Relaxed point defects in CsAlTe2 (C2/c)

Each is one defect in a periodic cell, named by the atoms that it adds and removes. Nearby atoms may have rearranged, and its site needn't be the most stable one. Unless it was free, the lattice is the bulk crystal's, which may come from another functional.

Te in place of one Cs atom (Al16Cs15Te33, charge -3), loosely relaxed in r2SCAN:
64
Lattice="12.0288 0 0.0033 0 12.0289 0 -3.0084 0 17.8152" pbc="T T T"
Te 1.234 6.23 0.094
Te 5.266 2.261 1.457
Te 8.21 5.358 1.584
Te 10.844 8.731 1.582
Te 2.188 11.362 1.58
Cs 4.583 7.824 1.675
Cs 11.622 2.883 1.781
Cs 8.139 11.388 1.913
Al 3.763 0.831 3.105
Al 6.706 3.771 3.091
Al 9.704 6.951 3.136
Al 0.596 9.878 3.129
Te 8.339 2.283 4.498
Te 11.21 5.334 4.546
Te 5.244 5.365 4.545
Te 2.234 8.38 4.522
Te 5.247 11.232 4.527
Te 2.175 2.305 4.561
Te 8.095 8.361 4.641
Te 11.212 11.499 4.623
Al 6.732 0.815 5.947
Al 3.765 3.788 5.963
Al 0.698 6.878 5.955
Al 9.768 9.824 6
Cs 8.264 5.244 7.034
Cs 2.259 11.325 7.041
Cs -0.72 2.364 7.097
Cs 5.191 8.228 7.074
Te 2.236 5.334 7.519
Te 5.271 2.314 7.587
Te -0.738 8.346 7.618
Te 8.249 11.356 7.556
Te 3.959 9.866 10.207
Te 0.877 0.8 10.297
Te 9.91 3.77 10.318
Te 7.057 6.796 10.288
Cs 6.74 0.683 10.779
Cs 3.634 3.653 10.822
Cs 9.784 9.558 10.78
Cs 0.705 6.593 10.968
Al 5.469 8.316 11.774
Al 2.379 11.266 11.828
Al -0.646 2.266 11.985
Al 8.425 5.202 11.983
Te 9.821 0.438 13.034
Te 4.02 6.665 13.101
Te 6.716 3.647 13.215
Te 0.824 9.719 13.217
Te 3.792 0.784 13.366
Te 6.958 9.726 13.366
Te 0.744 3.744 13.555
Te -2.209 6.718 13.555
Al 8.289 1.96 14.517
Al 2.546 8.242 14.549
Al 5.273 11.159 14.763
Al -0.987 5.317 15.538
Cs 0.746 0.638 15.867
Cs 3.847 3.715 15.937
Te 1.322 6.636 16.078
Cs 6.963 6.581 16.082
Cs -2.051 9.504 16.142
Te 6.783 0.639 16.248
Te -2.244 3.072 16.215
Te 3.839 9.671 16.341

Te in place of one Cs atom (Al16Cs15Te33, charge -2, atomic moments summing to 0.6 μB), relaxed in r2SCAN:
64
Lattice="12.0288 0 0.0033 0 12.0289 0 -3.0084 0 17.8152" pbc="T T T"
Te 5.309 2.189 1.454
Te 10.964 8.528 1.544
Te 8.248 5.289 1.566
Te 2.214 11.31 1.562
Cs 4.808 7.981 1.715
Cs 11.475 2.537 1.902
Cs 8.194 11.285 1.951
Al 3.779 0.79 3.1
Al 6.719 3.729 3.081
Al 9.714 6.859 3.145
Al 0.644 9.795 3.103
Te 8.344 2.249 4.507
Te 2.19 2.272 4.541
Te 5.243 5.344 4.497
Te 11.241 5.257 4.531
Te 2.265 8.304 4.501
Te 5.253 11.193 4.531
Te 8.099 8.296 4.615
Te 11.23 11.422 4.563
Al 6.732 0.784 5.948
Al 3.776 3.769 5.937
Al 0.711 6.822 5.942
Al 9.767 9.777 5.97
Cs 8.256 5.231 7.014
Cs 2.231 11.288 7.021
Cs -0.719 2.29 7.087
Cs 5.192 8.214 7.077
Te 2.244 5.293 7.512
Te 8.259 11.313 7.539
Te 5.271 2.296 7.574
Te -0.741 8.31 7.586
Te 9.889 3.774 10.284
Te 6.954 6.798 10.283
Te 3.809 9.794 10.271
Te 0.808 0.743 10.382
Cs 6.727 0.689 10.788
Cs 3.622 3.675 10.819
Cs 9.794 9.672 10.776
Cs 0.744 6.671 10.939
Al 5.376 8.289 11.807
Al 8.407 5.24 11.917
Al 2.295 11.208 11.932
Al -0.705 2.296 11.971
Te 9.776 0.552 13.145
Te 6.727 3.695 13.202
Te 3.968 6.659 13.212
Te 6.881 9.76 13.334
Te 3.746 0.779 13.382
Te -2.231 6.814 13.441
Te 0.755 9.691 13.402
Te 0.725 3.774 13.537
Al 8.279 2.11 14.62
Al 2.524 8.244 14.698
Al 5.256 11.202 14.783
Al -0.902 5.347 15.24
Cs 0.691 0.745 15.958
Cs 4.015 3.56 15.996
Cs 6.96 6.622 16.018
Cs -2.398 9.999 16.019
Te 1.548 6.362 16.17
Te 6.76 0.708 16.292
Te -2.372 3.411 16.338
Te 3.864 9.712 16.413
Te -1.341 6.775 17.526

Te in place of one Cs atom (Al16Cs15Te33, charge -4, atomic moments summing to 0.3 μB), loosely relaxed in r2SCAN:
64
Lattice="12.0288 0 0.0033 0 12.0289 0 -3.0084 0 17.8152" pbc="T T T"
Te 1.273 6.195 0.108
Te 5.307 2.207 1.451
Te 8.218 5.358 1.601
Te 10.856 8.726 1.566
Te 2.186 11.356 1.592
Cs 4.534 7.764 1.701
Cs 11.659 2.926 1.81
Cs 8.143 11.386 1.99
Al 6.721 3.742 3.028
Al 3.788 0.809 3.056
Al 9.693 6.978 3.093
Al 0.569 9.896 3.082
Te 8.334 2.287 4.523
Te 5.274 5.339 4.542
Te 2.2 8.404 4.53
Te 2.197 2.277 4.561
Te 11.191 5.368 4.565
Te 5.242 11.233 4.563
Te 8.1 8.34 4.689
Te 11.233 11.501 4.658
Al 3.779 3.774 5.946
Al 6.736 0.814 5.962
Al 0.693 6.887 5.963
Al 9.781 9.817 6.007
Cs -0.706 2.384 7.045
Cs 8.253 5.246 7.01
Cs 5.169 8.21 7.023
Cs 2.245 11.334 7.019
Te 2.243 5.326 7.521
Te 5.265 2.31 7.608
Te -0.736 8.344 7.647
Te 8.266 11.354 7.585
Te 3.963 9.867 10.211
Te 0.877 0.817 10.292
Te 9.916 3.77 10.326
Te 7.047 6.791 10.264
Cs 6.75 0.687 10.765
Cs 3.627 3.659 10.801
Cs 9.785 9.57 10.765
Cs 0.7 6.587 10.958
Al 5.479 8.314 11.764
Al 2.377 11.273 11.816
Al -0.644 2.267 11.991
Al 8.418 5.214 11.969
Te 9.818 0.435 13.023
Te 4.021 6.669 13.083
Te 6.718 3.647 13.191
Te 0.826 9.719 13.197
Te 3.789 0.785 13.359
Te 6.954 9.727 13.364
Te 0.743 3.75 13.572
Te -2.224 6.726 13.554
Al 8.265 1.941 14.501
Al 2.558 8.255 14.534
Al 5.276 11.168 14.757
Al -0.984 5.317 15.522
Cs 0.727 0.635 15.931
Cs 3.85 3.728 16.009
Cs 6.936 6.563 16.124
Te 1.321 6.665 16.059
Te 6.776 0.639 16.25
Te -2.293 3.089 16.187
Cs -2.049 9.546 16.186
Te 3.847 9.676 16.325

Te in place of one Al atom (Al15Cs16Te33, charge +1), relaxed in r2SCAN:
64
Lattice="12.0288 0 0.0033 0 12.0289 0 -3.0084 0 17.8152" pbc="T T T"
Te 5.245 2.269 1.41
Te 11.288 8.256 1.414
Te 8.271 5.261 1.498
Te 2.257 11.275 1.496
Cs 2.259 5.264 1.88
Cs 8.279 11.282 1.918
Cs 11.226 2.201 1.959
Cs 5.309 8.309 1.957
Al 3.78 0.782 3.04
Al 6.734 3.735 3.04
Al 9.806 6.786 3.043
Al 0.731 9.74 3.041
Te -0.732 5.178 4.449
Te 8.343 2.248 4.458
Te 2.171 2.269 4.453
Te 5.243 5.344 4.451
Te 2.34 8.249 4.451
Te 8.199 8.275 4.462
Te 5.271 11.204 4.456
Te 11.271 11.346 4.466
Al 6.739 0.779 5.886
Al 3.779 3.735 5.886
Al 0.73 6.787 5.883
Al 9.804 9.739 5.896
Cs -0.753 2.254 7.046
Cs 8.271 5.263 6.976
Cs 2.259 11.276 6.978
Cs 5.265 8.271 7.054
Te 2.25 5.261 7.439
Te 8.267 11.278 7.431
Te 5.26 2.254 7.508
Te -0.749 8.254 7.515
Te 0.782 0.788 10.335
Te 9.82 3.814 10.333
Te 6.791 6.797 10.335
Te 3.756 9.775 10.281
Cs 3.832 3.817 10.648
Cs 9.814 9.851 10.646
Cs 6.723 0.713 10.747
Cs 0.789 6.802 10.775
Al -0.816 2.211 11.885
Al 8.218 5.207 11.89
Al 5.237 8.294 11.903
Al 2.275 11.26 11.901
Te 9.756 0.622 13.325
Te 3.749 0.856 13.321
Te 0.929 3.593 13.316
Te 6.637 3.744 13.33
Te 9.602 6.953 13.317
Te 0.667 9.798 13.345
Te 6.856 9.769 13.325
Te 3.774 6.693 13.354
Al 8.171 2.155 14.712
Al 2.391 8.419 14.729
Al 5.245 11.27 14.762
Te -0.769 5.254 14.917
Cs 0.802 0.635 15.998
Cs 6.642 6.826 16.001
Cs 3.84 3.727 16.057
Cs -2.291 9.86 16.056
Te 6.728 0.71 16.358
Te 3.809 9.833 16.412
Te -2.517 3.481 16.506
Te 1.02 7.052 16.487

Cs in place of one Te atom (Al16Cs17Te31, charge +1), loosely relaxed in r2SCAN:
64
Lattice="12.0288 0 0.0033 0 12.0289 0 -3.0084 0 17.8152" pbc="T T T"
Cs 10.682 2.631 1.347
Te 8.206 5.518 1.353
Te 11.377 8.567 1.39
Te 5.477 2.259 1.451
Cs 2.306 5.412 1.727
Cs 5.295 8.322 1.822
Cs 8.351 11.264 1.919
Te 2.166 11.865 1.928
Al 9.811 7.015 2.852
Al 6.913 3.825 2.993
Al 0.823 9.903 3.177
Al 4.061 1.212 3.458
Te 11.228 5.299 4.149
Te 5.316 5.302 4.396
Cs 0.702 2.227 4.452
Te 8.486 2.228 4.462
Te 2.409 8.242 4.466
Te 8.177 8.244 4.452
Te 5.325 11.187 4.488
Te 11.207 11.185 4.745
Al 4.059 3.24 5.414
Al 0.813 6.581 5.739
Al 6.9 0.638 5.908
Al 9.798 9.476 6.067
Te 2.175 4.626 6.968
Cs 8.317 5.223 6.971
Cs 5.319 8.206 7.082
Cs 2.275 11.083 7.151
Te 5.413 2.165 7.446
Te -0.681 7.907 7.526
Cs 10.715 1.863 7.558
Te 8.205 11.004 7.563
Te 3.76 9.744 10.334
Te 0.788 0.756 10.399
Te 9.79 3.853 10.41
Te 6.775 6.74 10.362
Cs 3.749 3.753 10.619
Cs 9.801 9.679 10.781
Cs 6.738 0.725 10.858
Cs 0.76 6.715 10.886
Al 5.255 8.257 11.926
Al -0.748 2.296 11.957
Al 8.258 5.281 12.011
Al 2.285 11.24 11.957
Te -2.231 0.666 13.33
Te 6.849 9.756 13.334
Te 3.736 0.847 13.365
Te 0.875 3.751 13.38
Te 6.66 3.771 13.402
Te 3.77 6.669 13.357
Te 9.749 6.88 13.437
Te 0.672 9.786 13.384
Al 5.22 11.234 14.735
Al 8.303 2.264 14.752
Al -0.749 5.251 14.771
Al 2.304 8.3 14.774
Cs 6.76 6.865 15.917
Cs 0.766 0.756 16.019
Cs 3.724 3.814 15.957
Cs -2.22 9.884 15.979
Te 6.794 0.675 16.27
Te 0.769 6.787 16.327
Te -2.198 3.724 16.369
Te 3.78 9.775 16.401

Cs in place of one Te atom (Al16Cs17Te31, charge +3), loosely relaxed in r2SCAN:
64
Lattice="12.0288 0 0.0033 0 12.0289 0 -3.0084 0 17.8152" pbc="T T T"
Te 11.295 8.288 1.444
Te 2.112 11.387 1.437
Cs 10.902 2.431 1.498
Te 4.973 2.533 1.504
Te 8.187 5.293 1.52
Cs 2.081 5.605 1.581
Cs 5.373 8.149 1.683
Cs 8.484 11.117 1.769
Al 4.271 0.278 2.428
Al 9.825 6.762 3.031
Al 6.754 3.757 3.108
Al 0.755 9.71 3.088
Cs 1.969 2.26 4.399
Te -0.677 5.101 4.419
Te 8.238 8.262 4.446
Te 5.238 11.116 4.413
Te 8.338 2.235 4.452
Te 5.19 5.384 4.493
Te 2.416 8.243 4.462
Te -0.686 11.414 4.467
Al 6.773 0.717 5.817
Al 0.744 6.792 5.83
Al 9.825 9.753 5.875
Al 4.242 4.183 6.485
Cs 8.467 5.394 7.111
Cs 5.384 8.354 7.22
Cs 2.076 10.941 7.302
Te 4.997 1.947 7.42
Cs -1.099 2.06 7.391
Te 8.203 11.215 7.412
Te 2.073 5.087 7.474
Te -0.742 8.225 7.47
Te 9.762 3.789 10.344
Te 3.773 9.762 10.325
Te 0.771 0.764 10.366
Te 6.741 6.722 10.363
Cs 9.743 9.731 10.818
Cs 6.759 0.743 10.92
Cs 3.76 3.749 10.895
Cs 0.745 6.771 10.934
Al -0.772 2.279 11.937
Al 5.242 8.266 11.947
Al 2.279 11.251 11.94
Al 8.267 5.241 11.974
Te -2.249 0.654 13.335
Te 0.656 9.784 13.35
Te 3.747 0.835 13.361
Te 0.837 3.751 13.362
Te 6.674 3.761 13.402
Te 3.768 6.68 13.391
Te 9.74 6.85 13.398
Te 6.844 9.743 13.373
Al 8.31 2.264 14.771
Al -0.781 5.229 14.773
Al 2.278 8.317 14.772
Al 5.217 11.232 14.764
Cs 0.73 0.758 15.785
Cs 3.749 3.747 15.898
Cs 6.738 6.777 15.882
Cs -2.256 9.769 15.869
Te 6.773 0.711 16.304
Te 0.762 6.766 16.315
Te -2.217 3.713 16.418
Te 3.716 9.816 16.434

Cs in place of one Te atom (Al16Cs17Te31, charge -1), loosely relaxed in r2SCAN:
64
Lattice="12.0288 0 0.0033 0 12.0289 0 -3.0084 0 17.8152" pbc="T T T"
Te 8.195 5.084 1.297
Te 1.976 11.666 1.333
Te 5.111 2.298 1.37
Te 11.374 8.229 1.387
Cs 8.266 11.349 1.837
Cs 11.072 2.563 1.853
Cs 2.214 5.386 1.858
Cs 5.794 8.002 1.878
Al 0.738 9.862 2.817
Al 6.718 3.753 2.871
Al 3.591 0.903 2.963
Al 10.887 6.388 3.424
Te 2.604 8.6 4.139
Te 5.218 11.306 4.267
Te 11.104 11.254 4.31
Te 5.167 5.277 4.358
Te 1.958 2.338 4.505
Te 8.295 2.343 4.538
Te 8.697 7.576 4.706
Al 0.659 7.347 5.409
Al 6.64 0.78 5.831
Al 3.619 3.822 5.87
Al 9.831 9.553 5.894
Cs -1.061 4.618 6.345
Cs 5.282 8.317 6.815
Cs 2.379 11.301 6.872
Cs 7.406 4.95 7.286
Te 2.343 5.642 7.264
Te 7.958 11.033 7.334
Cs -1.125 1.091 7.419
Te 5.016 2.136 7.469
Te -0.396 8.757 7.644
Te 9.818 3.786 10.222
Te 3.802 9.78 10.3
Te 0.891 0.824 10.393
Te 6.774 6.837 10.38
Cs 3.697 3.844 10.659
Cs 0.805 6.838 10.736
Cs 9.682 9.739 10.734
Cs 6.694 0.683 10.769
Al -0.736 2.305 11.889
Al 8.308 5.255 11.883
Al 2.33 11.248 11.939
Al 5.244 8.318 11.968
Te -2.242 0.687 13.27
Te 0.838 3.801 13.319
Te 6.698 3.761 13.279
Te 9.77 6.855 13.325
Te 0.671 9.797 13.325
Te 3.783 0.847 13.356
Te 3.777 6.697 13.379
Te 6.86 9.753 13.42
Al 8.309 2.29 14.726
Al -0.768 5.27 14.765
Al 2.269 8.314 14.774
Al 5.254 11.276 14.8
Cs 0.732 0.77 15.896
Cs 3.721 3.72 15.977
Cs -2.23 9.771 16.036
Cs 6.772 6.7 16.051
Te 6.819 0.763 16.312
Te 0.739 6.805 16.328
Te -2.239 3.754 16.351
Te 3.718 9.827 16.397

Cs in place of one Te atom (Al16Cs17Te31, charge -3), loosely relaxed in r2SCAN:
64
Lattice="12.0288 0 0.0033 0 12.0289 0 -3.0084 0 17.8152" pbc="T T T"
Te 5.363 2.268 1.412
Te 8.323 5.222 1.421
Te 11.361 8.382 1.459
Te 2.24 11.269 1.619
Cs 5.335 8.324 1.841
Cs 11.383 2.12 1.876
Cs 2.342 5.338 1.873
Cs 8.441 11.303 2.009
Al 3.847 0.787 3.009
Al 6.829 3.749 3.05
Al 9.84 6.804 2.971
Al 0.676 9.618 3.435
Te -0.641 5.18 4.299
Te 2.284 2.349 4.439
Te 5.34 5.417 4.405
Te 8.31 8.302 4.45
Te 5.47 11.316 4.425
Te 8.42 2.304 4.553
Te 2.636 8.33 4.563
Te -0.6 11.449 4.876
Al 10.721 8.932 5.302
Al 0.589 7.094 5.641
Al 3.805 3.908 5.909
Al 6.831 0.845 6.082
Cs 8.206 5.319 7.041
Cs 2.858 11.492 6.955
Cs -0.59 2.88 7.087
Cs 5.463 8.342 7.186
Te 2.247 5.405 7.363
Te 5.285 2.459 7.53
Te 8.046 11.359 7.734
Te -0.877 7.996 7.756
Cs -0.47 11.435 8.844
Te 9.67 3.84 10.329
Te 3.666 9.78 10.323
Te 6.63 6.704 10.471
Cs 3.705 3.828 10.82
Cs 6.651 0.84 10.913
Cs 0.737 6.717 10.932
Cs 9.25 9.391 10.951
Al -0.495 2.061 11.541
Al 1.971 11.623 11.655
Al 5.09 8.332 11.914
Al 8.245 5.207 11.965
Te -2.225 0.662 13.259
Te 0.598 9.846 13.315
Te 3.646 0.869 13.414
Te 0.791 3.692 13.37
Te 6.678 3.776 13.503
Te 3.706 6.744 13.473
Te 9.699 6.78 13.504
Te 6.676 9.768 13.458
Al 8.342 2.184 14.767
Al -0.759 5.152 14.823
Al 2.144 8.384 14.791
Al 5.112 11.333 14.839
Cs 0.688 0.74 15.912
Cs 3.7 3.777 15.968
Cs 6.72 6.813 15.987
Cs -2.254 9.843 15.961
Te 6.778 0.718 16.396
Te 0.706 6.774 16.394
Te -2.22 3.646 16.457
Te 3.623 9.862 16.47

Cs in place of one Te atom (Al16Cs17Te31, charge +2, atomic moments summing to 0.3 μB), relaxed in r2SCAN:
64
Lattice="12.0288 0 0.0033 0 12.0289 0 -3.0084 0 17.8152" pbc="T T T"
Te 2.096 11.398 1.445
Te 4.994 2.534 1.463
Te 8.212 5.292 1.517
Te 11.265 8.288 1.452
Cs 10.949 2.382 1.594
Cs 2.047 5.616 1.617
Cs 5.355 8.176 1.749
Cs 8.453 11.12 1.802
Al 4.636 11.987 2.057
Al 6.72 3.735 3.056
Al 9.831 6.745 3.051
Al 0.76 9.753 3.052
Cs 2.32 2.081 4.316
Te 8.303 2.227 4.438
Te -0.656 5.075 4.413
Te 5.176 5.375 4.482
Te 2.384 8.253 4.461
Te 8.242 8.276 4.455
Te -0.677 11.423 4.491
Te 5.037 11.258 4.557
Al 6.732 0.725 5.835
Al 0.731 6.785 5.827
Al 9.823 9.779 5.889
Al 4.27 4.255 6.538
Cs 8.431 5.376 7.069
Cs 5.43 8.448 7.141
Cs -1.038 2.101 7.281
Cs 1.999 10.901 7.285
Te 8.245 11.272 7.444
Te 5.113 2.08 7.539
Te 2.067 5.122 7.495
Te -0.787 8.191 7.485
Te 9.745 3.785 10.347
Te 3.776 9.76 10.349
Te 0.75 0.771 10.386
Te 6.724 6.726 10.36
Cs 9.727 9.743 10.797
Cs 6.755 0.742 10.908
Cs 3.73 3.75 10.862
Cs 0.728 6.765 10.909
Al -0.795 2.282 11.947
Al 2.265 11.253 11.942
Al 8.25 5.246 11.963
Al 5.237 8.257 11.957
Te 0.641 9.786 13.349
Te 9.769 0.655 13.356
Te 3.728 0.834 13.367
Te 0.817 3.743 13.376
Te 6.656 3.765 13.39
Te 3.756 6.671 13.389
Te 9.726 6.852 13.385
Te 6.837 9.736 13.38
Al 8.277 2.261 14.767
Al -0.799 5.238 14.769
Al 2.264 8.311 14.758
Al 5.207 11.232 14.758
Cs 0.729 0.744 15.884
Cs 6.726 6.771 15.92
Cs -2.258 9.778 15.946
Cs 3.735 3.748 15.971
Te 6.746 0.716 16.302
Te 0.748 6.771 16.3
Te -2.257 3.728 16.388
Te 3.714 9.796 16.393

Cs in place of one Te atom (Al16Cs17Te31, charge -2, atomic moments summing to 0.3 μB), relaxed in r2SCAN:
64
Lattice="12.0288 0 0.0033 0 12.0289 0 -3.0084 0 17.8152" pbc="T T T"
Te 5.388 2.287 1.406
Te 8.333 5.244 1.416
Te 11.322 8.429 1.47
Te 2.257 11.271 1.601
Cs 5.354 8.327 1.849
Cs 11.396 2.116 1.887
Cs 2.373 5.35 1.872
Cs 8.484 11.309 2.042
Al 3.876 0.794 2.991
Al 9.832 6.829 2.986
Al 6.851 3.764 3.058
Al 0.707 9.665 3.391
Te -0.617 5.19 4.24
Te 2.314 2.356 4.414
Te 5.373 5.425 4.431
Te 5.474 11.311 4.412
Te 2.632 8.33 4.522
Te 8.309 8.299 4.498
Te 8.431 2.312 4.571
Te -0.599 11.449 4.865
Al 10.738 8.919 5.298
Al 0.601 7.085 5.63
Al 3.818 3.916 5.903
Al 6.827 0.84 6.071
Cs 2.817 11.477 6.825
Cs -0.539 2.847 6.948
Cs 8.26 5.295 7.096
Cs 5.397 8.375 7.208
Te 2.266 5.431 7.364
Te 5.261 2.429 7.531
Te 8.01 11.323 7.724
Te -0.865 7.991 7.773
Cs -0.501 11.506 8.816
Te 9.923 3.555 10.396
Te 6.627 6.681 10.437
Te 3.443 9.974 10.376
Cs 3.79 3.934 10.768
Cs 6.651 0.814 10.89
Cs 0.731 6.713 10.919
Cs 9.212 9.377 10.871
Al 5.014 8.398 11.838
Al -0.414 1.89 11.92
Al 8.334 5.099 11.861
Al 1.819 11.689 11.922
Te -2.246 0.565 13.378
Te 3.611 0.946 13.432
Te 6.708 3.745 13.414
Te 9.719 6.729 13.404
Te 3.67 6.775 13.405
Te 6.635 9.79 13.389
Te 0.496 9.857 13.382
Te 0.87 3.674 13.451
Al 8.309 2.199 14.78
Al -0.773 5.155 14.805
Al 2.142 8.391 14.772
Al 5.083 11.333 14.798
Cs 6.724 6.804 15.935
Cs 3.767 3.807 15.991
Cs -2.298 9.79 16.023
Cs 0.688 0.738 16.059
Te 0.684 6.793 16.344
Te 6.721 0.731 16.357
Te -2.243 3.67 16.436
Te 3.604 9.873 16.433

Al in place of one Te atom (Al17Cs16Te31, charge +1), relaxed in r2SCAN:
64
Lattice="12.0288 0 0.0033 0 12.0289 0 -3.0084 0 17.8152" pbc="T T T"
Te 2.244 11.056 1.343
Te 11.272 8.174 1.395
Te 8.276 5.193 1.522
Cs 5.369 8.128 1.677
Cs 11.244 2.288 1.788
Cs 2.151 5.506 1.818
Cs 8.501 11.101 1.787
Te 4.721 2.534 2.031
Al 0.702 9.68 2.995
Al 3.683 0.21 3.145
Al 9.862 6.686 3.06
Al 6.701 3.861 3.215
Te 5.544 10.846 4.24
Te -0.671 11.423 4.4
Al 3.071 2.21 4.496
Te 8.322 2.263 4.458
Te -0.633 5.12 4.508
Te 2.337 8.285 4.46
Te 8.331 8.258 4.451
Te 5.449 5.698 4.602
Al 6.719 0.644 5.697
Al 3.606 4.301 5.747
Al 0.706 6.876 5.921
Al 9.843 9.836 5.862
Te 4.754 1.992 6.896
Cs -0.783 2.218 7.117
Cs 8.439 5.402 7.073
Cs 2.147 11.069 7.074
Cs 5.382 8.417 7.202
Te 8.257 11.322 7.406
Te -0.769 8.353 7.526
Te 2.247 5.509 7.588
Te 9.732 3.738 10.313
Te 3.744 9.783 10.344
Te 0.738 0.746 10.374
Te 6.74 6.74 10.384
Cs 3.743 3.729 10.7
Cs 6.733 0.745 10.809
Cs 9.741 9.788 10.764
Cs 0.718 6.806 10.895
Al -0.798 2.266 11.931
Al 8.259 5.219 11.945
Al 5.222 8.276 11.946
Al 2.261 11.269 11.955
Te 9.764 0.66 13.373
Te 3.727 0.859 13.378
Te 0.821 3.731 13.356
Te 6.647 3.757 13.379
Te 3.753 6.667 13.376
Te 9.732 6.833 13.361
Te 0.649 9.801 13.382
Te 6.834 9.754 13.366
Al 8.28 2.281 14.783
Al -0.796 5.222 14.761
Al 2.268 8.299 14.771
Al 5.226 11.262 14.766
Cs 6.731 6.735 15.92
Cs -2.289 9.72 15.914
Cs 0.717 0.77 15.965
Cs 3.704 3.749 16.048
Te 6.753 0.751 16.333
Te 0.736 6.751 16.302
Te -2.259 3.75 16.405
Te 3.737 9.8 16.386

Al in place of one Te atom (Al17Cs16Te31, charge +3), loosely relaxed in r2SCAN:
64
Lattice="12.0288 0 0.0033 0 12.0289 0 -3.0084 0 17.8152" pbc="T T T"
Te 5.25 2.294 1.423
Te 11.267 8.263 1.387
Te 8.255 5.276 1.464
Te 2.229 11.251 1.502
Cs 11.253 2.26 1.856
Cs 2.231 5.265 1.902
Cs 5.245 8.234 1.861
Cs 8.295 11.29 1.901
Al 3.777 0.774 3.019
Al 6.733 3.763 3.038
Al 9.784 6.803 3.004
Al 0.701 9.72 3.035
Te 8.337 2.247 4.422
Te 2.144 2.259 4.401
Te 11.269 5.183 4.4
Te 5.2 5.353 4.427
Te 2.328 8.237 4.427
Te 8.173 8.314 4.39
Te 5.282 11.185 4.397
Te 11.26 11.361 4.429
Al 6.735 0.765 5.839
Al 3.745 3.721 5.837
Al 0.712 6.769 5.842
Al 9.78 9.758 5.841
Cs 8.2 5.343 6.745
Cs 2.265 11.262 6.839
Cs -0.779 2.27 6.916
Cs 5.256 8.283 6.944
Te 5.222 2.227 7.446
Te 2.2 5.214 7.413
Te -0.765 8.271 7.449
Te 8.273 11.291 7.415
Te 9.498 4.036 10.008
Te 6.68 6.853 10.339
Te 3.704 9.817 10.281
Cs 4.024 3.974 10.55
Cs 6.599 0.638 10.615
Cs 0.853 6.908 10.616
Cs 9.554 9.507 10.557
Al 8.161 5.375 11.904
Al 5.19 8.337 11.933
Al -1.515 3.002 12.007
Al 2.448 11.082 12.134
Al 0.594 0.87 12.425
Te -2.134 0.693 12.986
Te 0.798 3.601 12.993
Te 3.742 6.674 13.324
Te 6.853 9.78 13.329
Te 6.777 3.694 13.354
Te -2.183 6.751 13.354
Te 3.779 0.848 13.452
Te 0.651 9.749 13.45
Al 8.358 2.235 14.806
Al -0.726 5.159 14.798
Al 2.318 8.226 14.843
Al 5.297 11.208 14.84
Cs 6.699 6.81 16
Cs 3.831 3.758 16.098
Cs -2.239 9.72 16.088
Cs 0.943 0.516 16.289
Te 6.952 0.641 16.318
Te -1.957 3.456 16.33
Te 0.862 6.564 16.32
Te 3.8 9.724 16.432

Al in place of one Te atom (Al17Cs16Te31, charge -1), loosely relaxed in r2SCAN:
64
Lattice="12.0288 0 0.0033 0 12.0289 0 -3.0084 0 17.8152" pbc="T T T"
Te 5.642 1.852 1.226
Te 11.117 8.379 1.472
Te 2.427 11.083 1.472
Te 8.18 5.322 1.566
Cs 1.86 5.671 1.637
Cs 11.12 2.346 1.816
Cs 5.28 8.167 1.956
Cs 8.325 11.227 1.985
Al 6.652 3.559 2.933
Al 0.767 9.775 3.013
Al 3.887 0.841 3.076
Al 9.722 6.833 3.147
Al 2.323 2.743 3.867
Te 4.662 4.809 4.101
Te 8.326 2.294 4.51
Te 11.265 5.217 4.483
Te 2.311 8.238 4.463
Te -0.656 11.443 4.452
Te 8.17 8.33 4.622
Te 5.354 11.128 4.566
Al 9.882 9.839 5.942
Al 6.775 0.76 5.961
Al 0.753 6.762 5.951
Al 3.444 3.283 6.08
Cs 2.394 11.41 6.92
Cs -0.575 2.379 6.994
Cs 8.154 5.204 6.962
Cs 5.101 8.029 7.013
Te -0.687 8.323 7.538
Te 8.448 11.413 7.515
Te 2.262 5.305 7.575
Te 5.384 2.269 7.654
Te 9.776 3.761 10.3
Te 3.768 9.778 10.295
Te 0.762 0.745 10.351
Te 6.773 6.767 10.361
Cs 9.771 9.756 10.736
Cs 3.747 3.741 10.765
Cs 0.725 6.764 10.829
Cs 6.774 0.702 10.851
Al -0.77 2.267 11.913
Al 8.291 5.237 11.927
Al 5.241 8.29 11.92
Al 2.279 11.253 11.925
Te -2.238 0.649 13.345
Te 3.765 6.679 13.348
Te 3.739 0.816 13.39
Te 0.832 3.73 13.366
Te 6.675 3.768 13.359
Te 9.739 6.848 13.389
Te 6.845 9.739 13.385
Te 0.665 9.783 13.361
Al 8.278 2.249 14.755
Al -0.779 5.23 14.769
Al 2.285 8.296 14.77
Al 5.227 11.227 14.802
Cs 0.711 0.72 15.974
Cs 3.773 3.787 16.014
Cs 6.711 6.769 15.973
Cs -2.254 9.798 16.055
Te 6.769 0.732 16.333
Te 0.76 6.762 16.314
Te -2.267 3.726 16.365
Te 3.759 9.738 16.426
